Relaxed surfaces of NiMgIn4 (P4/mmm)

Miller indices refer to the conventional cell with roughly a = 4.6 Å, c = 6.6 Å. A slab's termination, or an adsorbate's site, needn't be the most stable one. Unless it was free, the lattice is the bulk crystal's, which may come from another functional.

A (001) slab (16 In, 4 Mg and 4 Ni atoms), relaxed in r2SCAN+rVV10 with the first 8 atoms held:
24
Lattice="6.207 0 0 0 6.207 0 0 0 26.5579" pbc="T T F"
Mg 3.104 0 12.247
Mg 0 3.104 12.247
In 1.552 1.552 14.311
In 4.655 1.552 14.311
In 1.552 4.655 14.311
In 4.655 4.655 14.311
Ni 0 0 15.817
Ni 3.104 3.104 15.817
In 1.981 1.122 7.243
In 5.085 1.981 7.243
In 1.122 4.226 7.243
In 4.226 5.085 7.243
Ni 0 0 8.572
Ni 3.104 3.104 8.572
In 4.622 1.518 10.191
In 1.518 1.586 10.191
In 4.689 4.622 10.191
In 1.586 4.689 10.191
In 1.55 1.554 17.342
In 4.654 1.55 17.342
In 1.554 4.657 17.342
In 4.657 4.654 17.342
Mg 3.104 0 19.355
Mg 0 3.104 19.355

A (001) slab (16 In, 4 Mg and 4 Ni atoms), relaxed in r2SCAN+rVV10:
24
Lattice="4.389 0 0 0 8.7781 0 0 0 28.6218" pbc="T T F"
Mg 2.195 2.195 7.302
In 0 2.195 9.246
In 2.195 4.515 9.181
In 2.195 8.652 9.181
In 0 6.584 9.261
Ni 0 4.401 10.738
Ni 0 8.766 10.738
In 2.195 4.392 12.232
In 2.195 8.775 12.232
In 0 2.195 12.259
In 0 6.584 12.294
Mg 2.195 2.195 14.299
Mg 2.195 6.584 14.323
In 0 2.195 16.327
In 2.195 0.003 16.39
In 2.195 4.386 16.39
In 0 6.584 16.363
Ni 0 0.012 17.884
Ni 0 4.377 17.884
In 2.195 0.126 19.441
In 0 2.195 19.361
In 2.195 4.263 19.441
In 0 6.584 19.376
Mg 2.195 6.584 21.32
